Relaxed surfaces of NiMnO3 (R-3)

Miller indices refer to the conventional cell with roughly a = 4.9 Å, c = 13.6 Å. A slab's termination, or an adsorbate's site, needn't be the most stable one. Unless it was free, the lattice is the bulk crystal's, which may come from another functional.

A (0001) slab (4 Mn, 4 Ni and 12 O atoms, net moment 4 μB), relaxed in RPBE:
20
Lattice="4.9609 0 0 -2.4804 4.2962 0 0 0 22.8468" pbc="T T F"
Ni 0 0 7.571
O 1.8 0.03 8.04
O 4.035 1.543 8.04
O 1.607 2.722 8.04
Mn 0 2.864 9.022
Mn 2.48 1.432 9.191
O 0.84 1.573 10.195
O -1.539 2.782 10.195
O 0.698 4.238 10.195
Ni 0 0 11.089
Ni 0 2.864 11.758
O 1.539 0.082 12.652
O 4.121 1.292 12.652
O 1.782 2.923 12.652
Mn 2.48 1.432 13.655
Mn 0 0 13.825
O 3.354 0.142 14.807
O 0.926 1.321 14.807
O 3.161 2.834 14.807
Ni 0 2.864 15.276

A (0001) slab with OH added as an adsorbate (1 H, 4 Mn, 4 Ni and 13 O atoms, net moment 3 μB), relaxed in RPBE with the first 11 atoms held:
22
Lattice="4.9609 0 0 -2.4804 4.2962 0 0 0 22.8468" pbc="T T F"
Ni 0 0 6.321
O 1.8 0.03 6.79
O 4.035 1.543 6.79
O 1.607 2.722 6.79
Mn 0 2.864 7.772
Mn 2.48 1.432 7.941
O 0.84 1.573 8.945
O -1.539 2.782 8.945
O 0.698 4.238 8.945
Ni 0 0 9.839
Ni 0 2.864 10.508
O 1.537 0.092 11.384
O 4.123 1.285 11.387
O 1.797 2.924 11.386
Mn 2.492 1.435 12.396
Mn -2.467 4.292 12.582
O 3.34 0.122 13.509
O 0.911 1.335 13.518
O 3.201 2.837 13.517
Ni 0.036 2.866 14.248
O -0.083 2.875 16.05
H -1.005 2.835 16.365
